Relaxed structures from a DFT study of CH3Br adsorbed on Si-terminated C54-TiSi2(111)

They can include metastable forms and reference structures, such as a clean host or a free molecule. Learned potentials proposed many of the starting structures, and made any amorphous part.

A slab (BrCH3Si48Ti24), relaxed in rev-vdW-DF2 with the first 30 atoms held:
77
Lattice="11.8869 0 0 -3.2621 11.4608 0 0 0 25" pbc="T T F"
Si 0.07 2.651 6
Si 6.014 2.651 6
Si 2.945 6.471 6
Si 8.889 6.471 6
Si -0.123 10.292 6
Si 5.82 10.292 6
Si 3.042 1.896 6.934
Si 8.986 1.896 6.934
Si -0.026 5.716 6.934
Si 5.917 5.716 6.934
Si 2.849 9.536 6.934
Si 8.792 9.536 6.934
Ti 5.072 0.384 7.256
Ti 11.016 0.384 7.256
Ti 2.004 4.204 7.256
Ti 7.947 4.204 7.256
Ti -1.065 8.024 7.256
Ti 4.879 8.024 7.256
Ti -0.968 3.448 8.19
Ti 4.975 3.448 8.19
Ti 1.907 7.269 8.19
Ti 7.85 7.269 8.19
Ti -1.162 11.089 8.19
Ti 4.782 11.089 8.19
Si 1.062 1.936 8.512
Si 7.005 1.936 8.512
Si 3.937 5.757 8.512
Si 9.88 5.757 8.512
Si 0.868 9.577 8.512
Si 6.812 9.577 8.512
Si 3.98 1.226 9.454
Si 9.938 1.213 9.456
Si 0.926 5.031 9.456
Si 6.872 5.03 9.457
Si -2.139 8.853 9.454
Si 3.797 8.857 9.459
Si 2.919 3.461 9.741
Si 8.866 3.453 9.728
Si -0.152 7.268 9.726
Si 5.792 7.273 9.734
Si 2.702 11.111 9.736
Si 8.672 11.098 9.737
Si -0.047 2.7 10.54
Si 5.887 2.694 10.514
Si 2.822 6.516 10.543
Si 8.767 6.518 10.54
Si -0.236 10.357 10.518
Si 5.723 10.36 10.546
Ti 1.99 1.181 11.141
Ti 7.936 1.195 11.135
Ti -1.078 5.002 11.118
Ti 4.865 5.002 11.131
Ti 1.79 8.819 11.121
Ti 7.744 8.819 11.121
Ti 10.861 0.45 11.898
Ti 1.844 4.27 11.898
Ti 7.828 4.29 11.882
Ti -1.223 8.076 11.887
Ti 4.742 8.073 11.905
Ti 4.946 0.442 12.016
Si 3.665 10.367 12.145
Si 3.785 2.76 12.278
Si 9.748 2.754 12.27
Si 0.738 6.57 12.254
Si 6.69 6.566 12.258
Si -2.357 10.383 12.266
Si 6.111 2.723 12.846
Si 0.195 2.606 12.902
Si 3.073 6.428 12.903
Si 9.027 6.426 12.904
Si -0.039 10.187 12.854
Si 5.979 10.209 12.911
Br 5.226 0.022 14.888
H 7.685 0.626 14.93
C 6.895 0.775 15.673
H 6.712 1.834 15.872
H 7.074 0.206 16.589

A slab (BrCH3Si48Ti24), relaxed in rev-vdW-DF2 with the first 30 atoms held:
77
Lattice="11.8869 0 0 -3.2621 11.4608 0 0 0 25" pbc="T T F"
Si 0.07 2.651 6
Si 6.014 2.651 6
Si 2.945 6.471 6
Si 8.889 6.471 6
Si -0.123 10.292 6
Si 5.82 10.292 6
Si 3.042 1.896 6.934
Si 8.986 1.896 6.934
Si -0.026 5.716 6.934
Si 5.917 5.716 6.934
Si 2.849 9.536 6.934
Si 8.792 9.536 6.934
Ti 5.072 0.384 7.256
Ti 11.016 0.384 7.256
Ti 2.004 4.204 7.256
Ti 7.947 4.204 7.256
Ti -1.065 8.024 7.256
Ti 4.879 8.024 7.256
Ti -0.968 3.448 8.19
Ti 4.975 3.448 8.19
Ti 1.907 7.269 8.19
Ti 7.85 7.269 8.19
Ti -1.162 11.089 8.19
Ti 4.782 11.089 8.19
Si 1.062 1.936 8.512
Si 7.005 1.936 8.512
Si 3.937 5.757 8.512
Si 9.88 5.757 8.512
Si 0.868 9.577 8.512
Si 6.812 9.577 8.512
Si 3.996 1.214 9.455
Si 9.925 1.224 9.455
Si 0.927 5.03 9.457
Si 6.871 5.031 9.457
Si -2.148 8.857 9.459
Si 3.802 8.851 9.455
Si 2.922 3.453 9.728
Si 8.863 3.461 9.743
Si -0.152 7.272 9.737
Si 5.792 7.267 9.727
Si 2.728 11.099 9.738
Si 8.646 11.11 9.733
Si -0.055 2.691 10.525
Si 5.898 2.7 10.541
Si 2.822 6.517 10.54
Si 8.765 6.518 10.547
Si -0.219 10.357 10.544
Si 5.699 10.351 10.502
Ti 1.996 1.194 11.129
Ti 7.937 1.177 11.146
Ti -1.077 5.003 11.134
Ti 4.866 5.003 11.118
Ti 1.797 8.817 11.121
Ti 7.73 8.823 11.125
Ti 4.913 0.453 11.897
Ti 1.885 4.292 11.882
Ti 7.788 4.272 11.9
Ti -1.204 8.076 11.905
Ti 4.72 8.08 11.887
Ti 10.888 0.445 12.007
Si -2.282 10.375 12.136
Si 3.803 2.756 12.27
Si 9.733 2.765 12.274
Si 0.744 6.569 12.265
Si 6.68 6.573 12.257
Si 3.571 10.381 12.271
Si 5.889 10.225 12.828
Si 6.136 2.607 12.902
Si 0.184 2.722 12.865
Si 3.082 6.433 12.903
Si 9.019 6.427 12.908
Si 0.025 10.224 12.912
Br 11.38 0.358 14.915
H 8.577 9.333 14.95
H 6.99 9.707 15.745
C 8.045 9.979 15.657
H 8.543 10.028 16.628

A slab (BrCH3Si48Ti24), relaxed in rev-vdW-DF2 with the first 30 atoms held:
77
Lattice="11.8869 0 0 -3.2621 11.4608 0 0 0 25" pbc="T T F"
Si 0.07 2.651 6
Si 6.014 2.651 6
Si 2.945 6.471 6
Si 8.889 6.471 6
Si -0.123 10.292 6
Si 5.82 10.292 6
Si 3.042 1.896 6.934
Si 8.986 1.896 6.934
Si -0.026 5.716 6.934
Si 5.917 5.716 6.934
Si 2.849 9.536 6.934
Si 8.792 9.536 6.934
Ti 5.072 0.384 7.256
Ti 11.016 0.384 7.256
Ti 2.004 4.204 7.256
Ti 7.947 4.204 7.256
Ti -1.065 8.024 7.256
Ti 4.879 8.024 7.256
Ti -0.968 3.448 8.19
Ti 4.975 3.448 8.19
Ti 1.907 7.269 8.19
Ti 7.85 7.269 8.19
Ti -1.162 11.089 8.19
Ti 4.782 11.089 8.19
Si 1.062 1.936 8.512
Si 7.005 1.936 8.512
Si 3.937 5.757 8.512
Si 9.88 5.757 8.512
Si 0.868 9.577 8.512
Si 6.812 9.577 8.512
Si 3.998 1.211 9.458
Si 9.941 1.21 9.459
Si 0.928 5.029 9.456
Si 6.874 5.031 9.458
Si -2.138 8.852 9.459
Si 3.804 8.851 9.458
Si 2.92 3.451 9.733
Si 8.865 3.452 9.736
Si -0.147 7.272 9.734
Si 5.793 7.272 9.731
Si 2.727 11.094 9.736
Si 8.671 11.093 9.736
Si -0.05 2.701 10.539
Si 5.896 2.701 10.54
Si 2.819 6.526 10.544
Si 8.773 6.523 10.54
Si -0.242 10.345 10.538
Si 5.702 10.343 10.54
Ti 1.993 1.184 11.128
Ti 7.936 1.184 11.129
Ti -1.073 5.005 11.129
Ti 4.865 5.003 11.121
Ti 1.797 8.827 11.123
Ti 7.743 8.824 11.126
Ti 10.868 0.447 11.902
Ti 4.926 0.453 11.902
Ti 1.855 4.268 11.893
Ti 7.802 4.27 11.898
Ti -1.205 8.086 11.902
Ti 4.727 8.085 11.898
Si 6.685 6.572 12.244
Si 3.808 2.755 12.259
Si 9.752 2.752 12.265
Si 0.762 6.573 12.264
Si -2.327 10.389 12.26
Si 3.614 10.391 12.26
Si 0.201 2.606 12.899
Si 6.138 2.62 12.904
Si 3.102 6.397 12.915
Si 9.023 6.423 12.899
Si 0.01 10.246 12.897
Si 5.95 10.237 12.9
H 5.55 7.085 15.277
H 6.592 5.647 15.6
Br 4.157 5.06 15.789
C 5.727 6.227 15.934
H 5.816 6.527 16.98

A slab (BrCH3Si48Ti24), relaxed in rev-vdW-DF2 with the first 30 atoms held:
77
Lattice="11.8869 0 0 -3.2621 11.4608 0 0 0 25" pbc="T T F"
Si 0.07 2.651 6
Si 6.014 2.651 6
Si 2.945 6.471 6
Si 8.889 6.471 6
Si -0.123 10.292 6
Si 5.82 10.292 6
Si 3.042 1.896 6.934
Si 8.986 1.896 6.934
Si -0.026 5.716 6.934
Si 5.917 5.716 6.934
Si 2.849 9.536 6.934
Si 8.792 9.536 6.934
Ti 5.072 0.384 7.256
Ti 11.016 0.384 7.256
Ti 2.004 4.204 7.256
Ti 7.947 4.204 7.256
Ti -1.065 8.024 7.256
Ti 4.879 8.024 7.256
Ti -0.968 3.448 8.19
Ti 4.975 3.448 8.19
Ti 1.907 7.269 8.19
Ti 7.85 7.269 8.19
Ti -1.162 11.089 8.19
Ti 4.782 11.089 8.19
Si 1.062 1.936 8.512
Si 7.005 1.936 8.512
Si 3.937 5.757 8.512
Si 9.88 5.757 8.512
Si 0.868 9.577 8.512
Si 6.812 9.577 8.512
Si 3.984 1.223 9.456
Si 9.938 1.213 9.457
Si 0.927 5.031 9.456
Si 6.872 5.029 9.456
Si -2.14 8.852 9.456
Si 3.798 8.856 9.459
Si 2.919 3.46 9.739
Si 8.866 3.452 9.728
Si -0.151 7.268 9.726
Si 5.791 7.271 9.733
Si 2.71 11.108 9.743
Si 8.671 11.099 9.737
Si -0.045 2.7 10.543
Si 5.884 2.695 10.521
Si 2.821 6.519 10.544
Si 8.767 6.518 10.541
Si -0.238 10.357 10.504
Si 5.717 10.358 10.544
Ti 1.993 1.18 11.143
Ti 7.936 1.197 11.135
Ti -1.077 5.002 11.117
Ti 4.866 5.005 11.126
Ti 1.789 8.823 11.13
Ti 7.739 8.818 11.121
Ti 10.86 0.452 11.899
Ti 1.849 4.27 11.899
Ti 7.829 4.289 11.883
Ti -1.223 8.075 11.889
Ti 4.741 8.076 11.904
Ti 4.944 0.444 12.005
Si 3.654 10.37 12.173
Si 3.8 2.765 12.27
Si 9.752 2.756 12.269
Si 0.739 6.568 12.252
Si 6.689 6.566 12.257
Si -2.363 10.381 12.264
Si -0.041 10.2 12.833
Si 0.197 2.607 12.904
Si 6.129 2.714 12.859
Si 3.075 6.429 12.903
Si 9.025 6.428 12.906
Si 5.972 10.222 12.91
Br 5.431 0.176 14.895
H 3.003 0.573 15.433
H 3.932 2.128 15.427
C 3.909 1.088 15.769
H 4.066 0.999 16.846

A slab (BrCH3Si48Ti24), relaxed in rev-vdW-DF2 with the first 30 atoms held:
77
Lattice="11.8869 0 0 -3.2621 11.4608 0 0 0 25" pbc="T T F"
Si 0.07 2.651 6
Si 6.014 2.651 6
Si 2.945 6.471 6
Si 8.889 6.471 6
Si -0.123 10.292 6
Si 5.82 10.292 6
Si 3.042 1.896 6.934
Si 8.986 1.896 6.934
Si -0.026 5.716 6.934
Si 5.917 5.716 6.934
Si 2.849 9.536 6.934
Si 8.792 9.536 6.934
Ti 5.072 0.384 7.256
Ti 11.016 0.384 7.256
Ti 2.004 4.204 7.256
Ti 7.947 4.204 7.256
Ti -1.065 8.024 7.256
Ti 4.879 8.024 7.256
Ti -0.968 3.448 8.19
Ti 4.975 3.448 8.19
Ti 1.907 7.269 8.19
Ti 7.85 7.269 8.19
Ti -1.162 11.089 8.19
Ti 4.782 11.089 8.19
Si 1.062 1.936 8.512
Si 7.005 1.936 8.512
Si 3.937 5.757 8.512
Si 9.88 5.757 8.512
Si 0.868 9.577 8.512
Si 6.812 9.577 8.512
Si 3.995 1.211 9.456
Si 9.94 1.209 9.457
Si 0.93 5.033 9.454
Si 6.865 5.037 9.459
Si -2.142 8.853 9.456
Si 3.787 8.866 9.454
Si 2.917 3.448 9.726
Si 8.86 3.453 9.734
Si -0.146 7.278 9.737
Si 5.77 7.291 9.735
Si 2.726 11.102 9.741
Si 8.673 11.094 9.728
Si -0.051 2.698 10.54
Si 5.89 2.696 10.543
Si 2.833 6.537 10.518
Si 8.792 6.539 10.545
Si -0.241 10.341 10.54
Si 5.693 10.335 10.515
Ti 1.99 1.182 11.118
Ti 7.934 1.182 11.131
Ti -1.074 4.999 11.121
Ti 4.858 4.998 11.121
Ti 1.796 8.821 11.141
Ti 7.742 8.836 11.135
Ti 4.913 0.45 11.898
Ti 10.897 0.469 11.882
Ti 1.846 4.256 11.887
Ti 7.81 4.252 11.905
Ti -1.219 8.091 11.898
Ti 4.753 8.082 12.016
Si 6.733 6.546 12.143
Si 3.806 2.75 12.254
Si 9.759 2.746 12.258
Si 0.712 6.563 12.266
Si -2.332 10.394 12.27
Si 3.592 10.401 12.278
Si 5.917 10.364 12.847
Si 0.209 2.606 12.904
Si 6.141 2.608 12.903
Si 3.03 6.368 12.854
Si 9.048 6.389 12.911
Si 0.001 10.246 12.902
Br 5.041 7.66 14.887
H 7.486 8.32 14.89
C 6.718 8.403 15.666
H 6.517 9.441 15.939
H 6.941 7.78 16.537
